Relaxed structures from a DFT study of one CH4 molecule in hydrogenated amorphous silicon, with 10% H (modelled as H12Si108)

They can include metastable forms, forms that only their symmetry keeps from distorting, and reference structures, such as a clean host or a free molecule. Many lattices were held, and may come from another functional. Learned potentials proposed many of the starting structures, and made any amorphous part.

A cell of the film with one added CH4 (1 C, 16 H and 108 Si atoms), relaxed in r2SCAN+rVV10:
125
Lattice="13.5731 0.2809 -0.1255 0.2768 13.2642 -0.0296 -0.1275 -0.0315 12.9481" pbc="T T T"
Si 12.8 11.439 -0.139
H 11.365 0.932 0
H 12.405 10.012 -0.01
Si 1.581 3.428 0.188
Si 7.315 3.292 0.303
Si 10.82 2.243 0.448
H 12.507 7.835 0.419
H 11.918 3.242 0.535
Si 8.784 8.609 0.905
Si 6.864 7.208 0.982
Si 0.322 7.254 1.002
Si 9.072 12.636 1.016
Si 3.425 2.246 1.112
Si 7.184 1.077 1.216
Si 7.671 10.694 1.199
Si 0.911 5.092 1.696
Si 3.163 5.719 1.717
H 11.946 5.854 1.681
Si 7.463 5.05 1.798
Si 2.961 11.26 1.982
Si 12.823 12.252 2.062
Si 0.223 0.713 2.22
Si 2.63 0.39 2.344
H 11.428 9.501 2.288
Si 10.369 8.505 2.648
Si 10.452 1.891 2.682
Si 3.974 3.844 2.772
Si 10.57 12.812 2.757
Si 11.215 6.327 2.886
Si 5.727 8.007 2.93
Si 1.124 8.438 2.855
Si 3.384 7.567 3.077
Si 0.953 10.724 3.167
Si 9.315 5.143 3.277
Si 6.566 10.177 3.251
Si 6.566 0.697 3.441
Si 12.614 2.406 3.568
Si 6.008 4.512 3.557
Si 4.467 10.989 3.741
Si 0.324 4.106 3.83
Si 4.635 13.299 3.983
Si 9.133 3.01 4.229
Si 8.807 12.766 4.401
Si 6.857 2.689 4.631
Si 2.566 4.002 4.689
Si 6.38 6.544 4.662
Si 12.616 6.043 4.76
Si 0.625 7.416 4.864
Si 9.594 8.824 4.854
Si 8.668 6.601 4.972
Si 2.724 6.443 5.065
Si 7.982 10.585 5.097
Si 1.208 11.015 5.521
H 11.679 11.934 5.534
Si 9.673 1.242 5.655
Si 12.036 1.495 5.692
Si 3.482 10.299 5.773
Si 4.474 0.601 6.272
H 10.255 11.245 6.349
Si 11.391 8.784 6.44
Si 0.152 9.059 6.432
Si 3.097 2.549 6.503
Si 3.585 8.031 6.545
C 11.184 11.792 6.495
Si 0.431 13.037 6.595
Si 5.615 7.081 6.757
Si 6.243 2.085 6.881
Si 11.673 6.505 6.89
Si 9.431 5.825 7.023
H 10.956 12.754 6.954
H 11.837 11.249 7.176
Si 6.893 10.69 7.26
Si 4.656 11.675 7.308
Si 8.447 1.715 7.596
Si 1.44 1.493 7.658
Si 11.609 2.589 7.759
Si 4.582 3.344 8.107
Si 9.574 3.72 8.121
Si 6.615 8.559 8.222
Si 8.715 7.558 8.446
Si 10.242 9.359 8.417
Si 4.847 5.65 8.462
Si 0.928 8.374 8.625
Si 8.672 11.164 8.742
Si 13.537 12.724 8.696
Si 3.208 7.504 8.79
Si 0.017 2.802 8.978
Si 12.833 7.043 8.951
Si 8.994 0.173 9.261
Si 3.368 11.503 9.304
Si 11.341 0.783 9.374
Si 1.764 0.18 9.525
Si 1.155 10.545 9.553
Si 0.327 4.883 9.97
Si 4.996 8.488 10.076
Si 6.393 5.505 10.31
Si 11.372 8.487 10.274
Si 3.989 2.859 10.408
Si 9.805 4.456 10.36
Si 8.545 6.4 10.431
Si 7.637 1.346 10.836
Si 12.567 2.17 10.824
H 12.372 9.389 10.91
Si 8.352 10.337 10.912
Si 6.203 3.323 11.072
Si 12.03 4.446 11.082
H 1.217 8.138 11.101
Si 2.333 4.432 11.22
Si 4.432 10.455 11.167
H 9.506 11.089 11.505
Si 9.338 8.256 11.59
Si 1.85 0.136 11.819
Si 1.183 11.223 11.831
Si 9.039 2.861 11.939
Si 5.484 6.959 11.866
H 11.661 12.07 11.935
Si 3.966 1.13 12.026
Si 6.482 11.115 12.096
Si 6.102 0.175 12.224
Si 3.363 6.181 12.409
H 11.991 5.031 12.456
Si 1.841 7.92 12.452
H 9.547 12.661 12.604
Si 0.272 1.455 12.878
Si 2.846 10.014 12.879

A cell of the film with one added CH4 (1 C, 16 H and 108 Si atoms), relaxed in r2SCAN+rVV10:
125
Lattice="13.5731 0.2809 -0.1255 0.2768 13.2642 -0.0296 -0.1275 -0.0315 12.9481" pbc="T T T"
H 9.694 12.738 -0.073
Si 0.39 1.556 0.154
Si 2.977 10.073 0.183
H 11.364 1.169 0.3
Si 1.603 3.464 0.427
H 12.695 7.456 0.388
Si 7.273 3.363 0.562
C 11.828 9.64 0.743
H 11.048 10.402 0.715
Si 10.803 2.464 0.766
H 11.365 8.66 0.768
H 11.86 3.503 0.883
Si 0.415 7.147 1.217
Si 6.808 7.235 1.238
Si 8.687 8.653 1.161
Si 3.437 2.288 1.344
Si 9.05 12.692 1.272
Si 7.618 10.756 1.444
Si 7.17 1.14 1.473
H 12.437 9.753 1.633
H 11.909 6.09 1.949
Si 0.947 5.045 1.997
Si 3.191 5.721 1.989
Si 7.442 5.089 2.085
Si 2.942 11.313 2.209
Si 12.807 12.343 2.201
Si 0.219 0.795 2.472
Si 2.627 0.443 2.577
Si 10.431 1.932 2.96
Si 10.13 8.572 3.044
H 11.057 9.731 2.973
Si 10.569 12.849 2.997
Si 3.965 3.846 3.056
Si 1.075 8.453 3.059
Si 11.16 6.462 3.179
Si 5.681 8.05 3.183
Si 3.343 7.601 3.321
Si 0.905 10.763 3.314
Si 6.521 10.224 3.503
Si 9.314 5.165 3.559
Si 6.576 0.734 3.705
Si 5.99 4.524 3.835
Si 12.589 2.41 3.873
Si 4.428 11.045 3.981
Si 0.277 4.134 4.137
Si 4.35 0.09 4.253
Si 9.15 3.014 4.547
Si 8.824 12.757 4.666
Si 6.869 2.72 4.909
Si 6.314 6.569 4.915
Si 2.532 4.05 4.962
Si 12.573 6.121 5.02
Si 0.579 7.489 5.096
Si 9.401 8.823 5.229
Si 2.673 6.503 5.319
Si 8.589 6.578 5.268
Si 7.896 10.637 5.385
Si 1.15 11.08 5.686
Si 9.638 1.187 5.978
Si 11.974 1.446 5.986
Si 3.42 10.368 5.999
Si 4.437 0.66 6.513
Si 13.665 9.449 6.505
Si 11.321 8.973 6.645
Si 3.049 2.587 6.762
Si 3.539 8.106 6.781
Si 0.368 13.026 6.86
Si 5.569 7.157 6.999
Si 6.208 2.133 7.144
Si 11.614 6.671 7.119
Si 9.403 5.891 7.303
Si 6.81 10.783 7.526
Si 4.586 11.746 7.544
Si 1.378 1.523 7.896
Si 8.411 1.784 7.875
Si 11.58 2.63 8.014
Si 4.541 3.4 8.349
Si 9.562 3.783 8.387
Si 6.568 8.637 8.467
Si 10.205 9.526 8.62
Si 4.799 5.712 8.692
Si 8.693 7.686 8.653
Si 0.889 8.451 8.827
Si 3.165 7.571 9.026
Si 8.617 11.285 8.97
Si 13.457 12.733 8.955
Si -0.011 2.889 9.2
Si 12.791 7.143 9.164
Si 8.977 0.261 9.539
Si 3.326 11.559 9.537
Si 11.318 0.859 9.655
Si 1.694 0.215 9.765
Si 1.135 10.589 9.786
Si 0.3 4.983 10.178
Si 4.962 8.539 10.327
Si 6.381 5.566 10.512
Si 11.312 8.591 10.46
Si 3.98 2.937 10.65
Si 9.779 4.552 10.614
Si 8.516 6.499 10.625
H 12.342 9.506 11.022
Si 7.641 1.428 11.12
Si 12.549 2.312 11.07
Si 8.314 10.424 11.141
Si 6.195 3.397 11.312
Si 12.007 4.581 11.311
H 1.256 8.138 11.369
Si 4.406 10.516 11.399
Si 2.303 4.493 11.454
H 9.469 11.175 11.734
Si 9.271 8.335 11.821
Si 1.226 11.251 12.046
H 11.585 11.574 11.98
Si 1.858 0.189 12.054
Si 5.481 6.988 12.099
Si 3.96 1.199 12.247
Si 9.02 2.978 12.219
Si 6.448 11.192 12.335
H 12.491 0.255 12.368
Si 6.088 0.248 12.477
H 11.993 5.18 12.677
Si 3.395 6.175 12.674
Si 1.906 7.925 12.709
H 12.332 9.653 12.809
Si 12.714 12.104 12.785

A cell of the film with one added CH4 (1 C, 16 H and 108 Si atoms), relaxed in r2SCAN+rVV10:
125
Lattice="13.0923 -0.1068 0.4186 -0.1023 13.1515 -0.1951 0.4196 -0.1973 13.6696" pbc="T T T"
Si 6.382 7.098 0.102
Si 9.186 2.645 0.425
H 3.446 3.317 0.358
Si 2.068 6.001 0.371
H 6.935 0.437 0.458
Si 12.289 4.697 0.597
Si 4.512 8.486 0.646
Si 8.835 10.151 0.565
Si 4.947 10.782 0.659
Si 9.525 12.299 1.13
Si 11.364 2.688 1.38
Si 3.564 4.38 1.395
Si 5.876 5.059 1.366
Si 0.151 6.329 1.711
Si 3.104 11.763 1.714
Si 11.783 12.342 1.736
Si 6.842 10.59 1.842
Si 7.856 3.867 1.897
Si 9.298 5.778 2.038
Si 7.811 7.532 1.986
Si 12.924 10.196 1.955
Si 9.67 8.936 2.348
Si 11.885 8.193 2.616
Si 4.314 7.936 2.926
Si 8.077 12.17 2.916
Si 1.465 10.794 3.129
Si 3.314 0.65 3.151
Si 6.11 6.511 3.186
Si 2.813 3.043 3.313
Si 11.683 2.563 3.715
Si 5.844 9.509 3.722
Si 0.77 5.999 3.981
Si 1.215 12.978 3.975
Si 12.135 0.237 4.056
Si 7.792 2.946 4.084
Si 9.27 10.533 4.08
Si 0.598 3.631 4.224
Si 10.018 5.998 4.354
Si 7.361 0.672 4.503
Si 2.741 7.351 4.564
Si 5.042 0.151 4.816
Si 11.974 7.289 4.8
Si 9.917 3.716 4.87
Si 1.595 9.348 4.993
Si 7.713 9.18 5.176
Si 4.916 11.033 5.271
Si 10.637 12.053 5.258
Si 3.826 3.332 5.418
Si 6.192 3.827 5.544
Si 6.359 6.117 5.47
Si 8.505 7.104 5.882
Si 1.982 12.81 6.157
Si 8.786 0.057 6.292
Si 4.303 6.859 6.415
Si 2.877 10.676 6.379
Si 3.885 1.225 6.527
Si 12.66 8.761 6.522
Si 6.42 10.18 6.836
Si 12.923 3.356 6.942
Si 11.629 10.881 7.045
Si 10.559 3.537 7.098
Si 3.134 4.892 7.061
Si 8.973 1.918 7.7
Si 6.952 3.231 7.682
Si 7.91 11.689 7.699
Si 0.884 5.232 7.774
Si 13.218 12.46 7.893
Si 5.442 8.35 7.992
Si 9.222 7.91 8.117
Si 9.665 10.268 8.265
Si 13.072 1.575 8.446
Si 5.163 1.909 8.382
Si 13.018 7.267 8.394
Si 2.462 10.178 8.687
H 4.529 6.224 8.81
Si 3.625 3.55 8.935
H 7.492 12.526 8.854
Si 10.302 4.715 9.136
Si 7.241 7.258 9.236
H 5.469 0.919 9.443
H 5.316 12.054 9.364
Si 1.653 2.444 9.48
Si 6.812 4.934 9.465
Si 10.92 6.92 9.47
Si 1.058 11.875 9.476
Si 1.348 8.275 9.612
Si 4.303 9.288 9.757
Si 9.214 1.589 9.981
Si 0.754 4.506 10.149
Si 4.508 5.417 10.088
Si 11.55 1.563 10.212
Si 5.629 11.043 10.409
H 3.685 0.316 10.487
Si 8.594 3.881 10.531
H 7.1 10.806 10.452
Si 10.006 10.768 10.52
Si 2.227 0.564 10.696
Si 11.629 3.761 10.826
Si 3.324 7.432 10.818
Si 12.287 11.051 11.103
Si 9.402 -0.216 11.5
H 6.502 1.908 11.568
Si 7.329 7.882 11.601
H 6.267 8.928 11.766
Si 13.055 8.96 11.84
H 4.811 2.344 11.94
Si 11.118 7.544 11.898
Si 11.726 0.042 12.043
Si 9.337 9.061 12.053
C 5.854 2.472 12.246
H 6.114 3.535 12.216
Si 9.913 4.066 12.436
Si 1.477 4.47 12.404
Si 4.824 11.765 12.438
H 2.119 3.122 12.479
H 5.234 0.042 12.916
Si 1.93 0.546 12.984
Si 3.037 7.834 13.103
Si 1.399 9.533 13.23
Si 2.604 11.555 13.189
H 5.98 2.098 13.264
Si 8.768 0.329 13.637
Si 10.878 5.808 13.601
H 2.928 1.373 13.722
Si 12.813 0.65 14.024

A cell of the film with one added CH4 (1 C, 16 H and 108 Si atoms), relaxed in r2SCAN+rVV10:
125
Lattice="13.0923 -0.1068 0.4186 -0.1023 13.1515 -0.1951 0.4196 -0.1973 13.6696" pbc="T T T"
Si 6.387 7.139 0.107
H 7.051 0.14 0.244
H 3.465 3.38 0.304
Si 9.163 2.619 0.426
Si 2.059 6.024 0.374
H 6.08 2.071 0.632
Si 12.283 4.688 0.599
Si 4.519 8.531 0.648
Si 8.834 10.146 0.568
Si 4.939 10.842 0.666
H 4.454 1.471 0.977
Si 9.566 12.277 1.134
Si 5.882 5.097 1.344
C 5.444 1.632 1.402
Si 11.348 2.678 1.376
Si 3.564 4.409 1.379
H 5.863 0.679 1.732
Si 0.138 6.33 1.708
Si 3.084 11.783 1.739
Si 11.812 12.334 1.741
Si 6.842 10.613 1.838
Si 7.87 3.899 1.895
Si 9.312 5.79 2.039
Si 7.819 7.54 1.994
Si 12.936 10.188 1.96
H 5.381 2.311 2.256
Si 9.667 8.944 2.36
Si 11.879 8.196 2.618
Si 4.311 7.958 2.924
Si 8.088 12.188 2.905
Si 1.455 10.793 3.149
Si 3.211 0.631 3.224
Si 6.107 6.529 3.18
Si 2.776 3.039 3.311
Si 11.672 2.566 3.713
Si 5.841 9.528 3.72
Si 0.762 6.006 3.978
Si 1.148 12.953 4.034
Si 12.104 0.238 4.065
Si 7.787 2.956 4.082
Si 9.259 10.543 4.083
Si 0.583 3.641 4.222
Si 10.02 6.005 4.355
Si 7.347 0.676 4.502
Si 2.741 7.349 4.559
Si 5.02 0.149 4.83
Si 11.971 7.297 4.804
Si 9.912 3.724 4.872
Si 1.595 9.341 5.002
Si 7.706 9.186 5.175
Si 4.914 11.034 5.284
Si 10.616 12.057 5.268
Si 3.811 3.325 5.417
Si 6.181 3.826 5.543
Si 6.353 6.117 5.461
Si 8.498 7.107 5.875
Si 1.973 12.797 6.192
Si 8.766 0.055 6.296
Si 4.301 6.854 6.412
Si 2.878 10.666 6.387
Si 3.874 1.221 6.547
Si 12.658 8.762 6.53
Si 6.416 10.172 6.846
Si 12.918 3.358 6.939
Si 11.626 10.883 7.046
Si 10.554 3.542 7.099
Si 3.132 4.889 7.061
Si 8.97 1.921 7.692
Si 6.947 3.232 7.683
Si 7.904 11.684 7.709
Si 0.881 5.231 7.773
Si 13.211 12.45 7.925
Si 5.444 8.335 7.991
Si 9.216 7.899 8.113
Si 9.662 10.255 8.253
Si 13.085 1.577 8.433
Si 5.163 1.911 8.397
Si 13.013 7.262 8.399
Si 2.472 10.166 8.691
H 4.531 6.216 8.822
Si 3.621 3.55 8.937
H 7.492 12.519 8.866
Si 10.282 4.706 9.148
Si 7.241 7.247 9.244
H 5.307 12.036 9.351
H 5.483 0.943 9.476
Si 1.651 2.445 9.482
Si 6.803 4.921 9.481
Si 10.912 6.912 9.472
Si 1.078 11.864 9.492
Si 1.35 8.266 9.616
Si 4.31 9.27 9.757
Si 9.227 1.584 9.965
Si 0.753 4.509 10.149
Si 4.502 5.408 10.1
Si 11.568 1.583 10.195
Si 5.627 11.029 10.4
H 3.69 0.324 10.489
Si 10.044 10.736 10.501
H 7.102 10.811 10.45
Si 8.577 3.855 10.551
Si 2.232 0.569 10.699
Si 11.628 3.771 10.832
Si 3.325 7.425 10.824
Si 12.312 11.029 11.104
Si 9.385 12.909 11.236
Si 7.335 7.896 11.601
H 6.28 8.95 11.761
Si 11.121 7.536 11.9
Si 13.066 8.943 11.852
Si 11.788 0.046 12.002
Si 9.347 9.06 12.053
Si 9.91 4.048 12.445
Si 1.474 4.487 12.406
Si 4.825 11.793 12.413
H 2.134 3.148 12.471
H 5.242 0.089 12.778
Si 1.933 0.561 12.986
Si 3.05 7.85 13.107
Si 1.412 9.543 13.233
Si 2.611 11.572 13.198
Si 8.874 0.257 13.559
Si 10.875 5.8 13.598
H 2.921 1.403 13.722
Si 12.814 0.647 14.021

A cell of the film with one added CH4 (1 C, 16 H and 108 Si atoms), relaxed in r2SCAN+rVV10:
125
Lattice="13.0923 -0.1068 0.4186 -0.1023 13.1515 -0.1951 0.4196 -0.1973 13.6696" pbc="T T T"
H 3.492 3.326 0.276
Si 2.084 6.036 0.277
H 6.886 0.552 0.362
Si 9.201 2.688 0.361
Si 8.784 10.172 0.5
Si 12.272 4.774 0.557
Si 4.472 8.543 0.655
Si 4.913 10.832 0.675
Si 9.46 12.335 1.038
Si 11.369 2.75 1.337
Si 3.583 4.403 1.306
Si 5.875 5.08 1.313
Si 0.182 6.393 1.657
Si 3.037 11.802 1.656
Si 11.704 12.415 1.676
Si 7.863 3.898 1.831
Si 6.821 10.613 1.82
Si 12.819 10.281 1.932
Si 9.274 5.824 1.978
Si 7.771 7.565 1.953
Si 9.64 8.959 2.281
Si 11.86 8.231 2.562
Si 4.3 7.938 2.928
Si 8.064 12.2 2.86
Si 3.27 0.706 3.043
Si 1.403 10.829 3.063
Si 6.094 6.509 3.161
Si 2.829 3.13 3.271
Si 11.689 2.615 3.672
Si 5.839 9.517 3.69
Si 0.768 6.043 3.935
Si 1.167 13.028 3.863
Si 12.086 0.282 3.999
Si 7.8 2.977 4.02
Si 9.256 10.553 4.011
Si 0.615 3.679 4.175
Si 10.001 6.032 4.297
Si 7.343 0.703 4.439
Si 2.733 7.378 4.582
Si 5.01 0.162 4.656
Si 11.954 7.315 4.741
Si 9.924 3.755 4.817
Si 1.562 9.381 4.92
Si 7.71 9.206 5.135
Si 4.901 11.066 5.201
Si 10.623 12.049 5.193
Si 3.847 3.412 5.397
Si 6.221 3.846 5.506
Si 6.357 6.141 5.456
Si 8.493 7.126 5.839
Si 1.916 12.866 6.04
Si 8.785 0.053 6.214
Si 3.837 1.235 6.322
Si 2.835 10.754 6.257
Si 4.317 6.894 6.446
Si 12.643 8.783 6.462
Si 6.404 10.212 6.786
Si 12.989 3.415 6.9
Si 10.622 3.556 7.027
Si 11.582 10.876 7.002
Si 3.279 4.888 7.21
Si 9.055 1.899 7.606
Si 6.999 3.096 7.589
Si 7.911 11.706 7.643
Si 0.985 5.266 7.786
Si 13.166 12.497 7.803
Si 5.446 8.399 8.004
Si 5.2 1.699 8.101
Si 9.135 7.847 8.11
Si 9.613 10.234 8.229
Si 13.032 7.294 8.328
Si 13.111 1.611 8.376
Si 2.414 10.358 8.56
H 7.535 12.55 8.803
H 5.455 0.586 9.038
Si 3.845 3.333 8.978
Si 10.452 4.721 9.069
Si 7.144 7.074 9.226
H 3.848 6.687 9.32
Si 1.768 2.414 9.356
Si 10.927 6.939 9.404
Si 0.995 11.988 9.416
Si 6.807 4.626 9.451
Si 1.194 8.537 9.518
Si 4.335 9.664 9.62
H 5.644 12.436 9.606
Si 9.277 1.601 9.89
Si 11.602 1.595 10.148
Si 0.855 4.444 10.094
H 4.707 5.447 10.159
C 4.035 6.347 10.341
Si 8.744 3.885 10.399
H 3.698 0.255 10.476
Si 9.957 10.807 10.469
Si 5.738 11.256 10.486
H 7.158 10.818 10.59
Si 2.253 0.595 10.664
Si 11.73 3.781 10.784
Si 5.315 3.401 10.854
H 3.206 5.863 10.863
H 4.768 6.903 10.948
Si 3.08 8.168 10.862
Si 12.231 11.146 11.052
Si 9.392 -0.164 11.435
Si 7.282 7.851 11.551
H 6.169 8.861 11.633
Si 11.068 7.579 11.826
Si 12.947 9.072 11.81
H 4.894 4.429 11.896
Si 11.706 0.12 11.997
Si 9.268 9.082 11.983
Si 9.972 4.084 12.357
Si 1.452 4.481 12.372
H 2.054 3.124 12.53
Si 4.798 11.852 12.485
Si 1.912 0.598 12.944
H 5.155 0.141 12.99
Si 2.551 11.595 13.137
Si 2.94 7.98 13.172
Si 1.277 9.627 13.225
Si 10.856 5.857 13.543
Si 8.725 0.399 13.558
H 2.91 1.4 13.708
Si 6.754 6.935 13.746
Si 12.797 0.709 13.974

A cell of the film (12 H and 108 Si atoms), relaxed in r2SCAN+rVV10:
120
Lattice="13.0923 -0.1068 0.4186 -0.1023 13.1515 -0.1951 0.4196 -0.1973 13.6696" pbc="T T T"
H 3.521 3.283 0.309
Si 2.11 5.981 0.324
H 6.935 0.499 0.419
Si 9.217 2.666 0.39
Si 8.827 10.158 0.53
Si 12.294 4.739 0.557
Si 4.512 8.508 0.617
Si 4.951 10.811 0.638
Si 9.517 12.31 1.089
Si 11.391 2.719 1.349
Si 3.614 4.361 1.339
Si 5.9 5.064 1.323
Si 0.194 6.347 1.675
Si 3.107 11.788 1.688
Si 11.779 12.356 1.694
Si 6.846 10.6 1.819
Si 7.88 3.878 1.862
Si 12.932 10.213 1.914
Si 9.302 5.799 2.009
Si 7.813 7.547 1.966
Si 9.68 8.944 2.308
Si 11.902 8.205 2.57
Si 4.314 7.936 2.905
Si 8.082 12.18 2.885
Si 3.323 0.673 3.135
Si 1.468 10.806 3.093
Si 6.112 6.509 3.157
Si 2.851 3.083 3.32
Si 11.704 2.578 3.686
Si 5.849 9.512 3.692
Si 1.215 12.994 3.933
Si 12.136 0.246 4.019
Si 7.809 2.955 4.047
Si 0.783 6.013 3.955
Si 9.277 10.538 4.042
Si 0.62 3.648 4.201
Si 10.029 6.008 4.322
Si 7.369 0.682 4.476
Si 2.756 7.361 4.568
Si 5.048 0.158 4.789
Si 9.936 3.726 4.841
Si 11.981 7.3 4.753
Si 1.594 9.357 4.957
Si 7.723 9.182 5.141
Si 4.923 11.038 5.242
Si 10.643 12.051 5.221
Si 6.371 6.124 5.446
Si 3.85 3.367 5.452
Si 6.214 3.832 5.513
Si 8.511 7.106 5.853
Si 1.968 12.829 6.117
Si 8.802 0.056 6.256
Si 2.871 10.703 6.325
Si 4.336 6.887 6.425
Si 3.884 1.224 6.499
Si 12.655 8.767 6.479
Si 6.432 10.18 6.806
Si 12.961 3.381 6.924
Si 11.615 10.877 7.019
Si 10.592 3.548 7.067
Si 3.227 4.931 7.159
Si 6.987 3.198 7.628
Si 9.014 1.913 7.661
Si 7.919 11.694 7.666
Si 0.937 5.244 7.783
Si 13.201 12.477 7.853
Si 5.451 8.365 7.986
Si 9.175 7.877 8.11
Si 9.648 10.248 8.245
Si 5.208 1.864 8.32
Si 13 7.265 8.342
Si 13.106 1.596 8.422
Si 2.442 10.237 8.627
H 7.506 12.535 8.819
Si 3.764 3.553 8.998
Si 10.334 4.705 9.121
Si 7.182 7.183 9.236
H 5.523 0.901 9.403
Si 1.744 2.443 9.407
Si 6.724 4.843 9.426
Si 10.909 6.92 9.437
Si 1.04 11.917 9.444
H 5.375 12.125 9.363
Si 1.266 8.371 9.536
Si 4.306 9.399 9.694
Si 9.238 1.597 9.944
Si 0.802 4.474 10.124
Si 11.573 1.579 10.181
H 3.969 6.285 10.336
H 7.113 10.811 10.442
Si 5.653 11.108 10.408
H 3.701 0.278 10.475
Si 8.595 3.883 10.477
Si 9.992 10.782 10.494
Si 2.25 0.579 10.666
Si 3.21 7.639 10.735
Si 11.667 3.772 10.808
Si 4.745 4.691 10.827
Si 12.272 11.085 11.074
Si 9.404 -0.198 11.469
Si 7.306 7.877 11.578
H 6.238 8.922 11.72
Si 13.027 9.001 11.815
Si 11.106 7.558 11.862
Si 11.725 0.071 12.016
Si 9.314 9.067 12.016
Si 9.924 4.079 12.388
Si 1.494 4.462 12.384
Si 4.842 11.833 12.431
H 2.047 3.082 12.522
H 5.249 0.121 12.892
Si 1.933 0.562 12.951
Si 3.044 7.832 13.065
Si 1.412 9.547 13.189
Si 2.616 11.575 13.16
Si 8.771 0.361 13.604
Si 10.87 5.826 13.567
H 2.932 1.374 13.703
Si 6.804 6.915 13.755
Si 12.819 0.671 13.993

A cell of the film with one added CH4 (1 C, 16 H and 108 Si atoms), relaxed in r2SCAN+rVV10:
125
Lattice="13.5812 -0.2064 0.2481 -0.2071 13.0532 -0.1402 0.2477 -0.1381 13.3765" pbc="T T T"
Si 1.185 11.132 0.077
Si 12.269 0.329 0.351
Si 8.394 11.336 0.637
Si 2.16 7.136 0.675
Si 4.772 9.825 0.867
H 5.81 4.228 0.996
H 7.873 5.712 0.952
H 2.168 3.411 1.084
H 10.518 5.112 1.09
Si 3.271 11.654 1.117
Si 4.062 0.874 1.254
Si 10.457 12.128 1.419
Si 8.185 2.104 1.848
Si 0.077 1.054 1.905
Si 2.159 2.172 1.923
Si 7.671 8.305 2.038
Si 11.752 8.54 2.048
Si 3.862 8.006 2.085
Si 6.727 10.53 2.067
Si 0.223 11.804 2.128
Si 0.35 7.561 2.295
Si 5.985 4.676 2.414
Si 10.14 5.231 2.53
Si 5.986 1.279 2.629
Si 11.719 10.761 2.838
Si 9.887 0.796 2.876
Si 5.81 6.938 2.851
Si 9.818 7.53 2.935
Si 8.181 4.102 3.111
Si 2.172 11.137 3.136
Si 11.975 1.817 3.53
Si 2.122 8.794 3.457
Si 6.264 12.291 3.559
Si 4.978 3.115 3.847
Si 11.835 4.159 3.813
Si 0.078 5.849 3.89
Si 2.665 3.002 4.056
Si 8.408 12.64 4.331
Si 2.334 5.325 4.44
Si 9.57 8.3 5.106
Si 11.497 11.505 5.055
Si 2.73 12.181 5.106
Si 5.883 6.488 5.181
Si 9.291 10.658 5.341
Si 8.577 4.475 5.479
Si 5.031 11.86 5.486
Si 12.082 0.76 5.618
Si 2.345 1.355 5.724
Si 2.506 8.613 5.783
Si 10.742 3.915 5.875
Si 5.424 4.196 5.914
Si 8.041 6.691 6.049
Si 12.918 6.67 6.133
Si 8.34 0.927 6.35
Si 11.519 8.444 6.443
Si 4.656 7.936 6.517
Si 12.857 10.418 6.535
Si 1.671 10.694 6.535
Si 5.711 9.949 6.639
Si 0.268 1.583 6.779
Si 10.418 1.837 6.828
Si 7.253 3.007 6.758
Si 2.028 5.249 6.797
Si 1.167 7.393 7.194
Si 7.934 10.284 7.25
Si 12.038 4.979 7.42
Si 0.343 3.842 7.555
Si 3.486 1.248 7.749
Si 5.005 12.791 7.655
Si 4.087 4.83 7.775
Si 8.136 12.44 7.978
Si 7.556 6.595 8.37
Si 12.182 11.493 8.507
Si 5.144 6.762 8.606
Si 4.669 10.668 8.634
Si 10.82 8.197 8.663
Si 2.333 10.768 8.803
Si 8.532 8.668 8.894
Si 7.149 2.617 9.086
Si 4.091 2.967 9.143
Si 10.138 12.518 9.074
Si 13.633 0.342 9.162
Si 10.469 1.851 9.212
Si 0.97 8.787 9.164
Si 11.181 6.002 9.331
Si 6.738 0.39 9.38
Si 2.265 0.144 9.452
H 5.719 3.223 9.57
Si 12.37 9.524 9.74
Si 0.269 3.992 9.89
Si 9.014 5.413 9.926
Si 12.432 1.976 10.431
Si 8.862 3.111 10.556
H 0.368 12.46 10.747
Si 5.726 10.474 10.76
Si 3.187 1.804 10.994
Si 12.814 5.711 11.005
Si 4.686 6.887 11.01
Si 8.011 9.624 10.959
Si 9.647 11.389 11.037
H 8.794 6.349 11.056
Si 1.059 7.434 11.059
Si 6.147 12.696 11.401
H 5.916 6.173 11.479
Si 1.868 3.67 11.559
Si 11.66 10.284 11.795
Si 2.708 5.893 11.885
Si 4.411 9.031 12.049
H 12.236 5.266 12.306
Si 13.428 11.722 12.284
Si 8.305 12.787 12.333
Si 4.933 1.27 12.455
H 5.775 2.514 12.476
H 11.338 7.265 12.523
Si 11.555 1.982 12.649
H 0.947 3.458 12.718
Si 2.044 8.877 12.677
Si 9.179 1.972 12.8
H 7.571 6.319 12.81
H 7.854 4.565 12.893
H 9.239 5.691 12.959
C 8.198 5.54 13.244
Si 11.062 8.549 13.23
Si 8.716 8.961 13.201
H 12.049 3.242 13.281
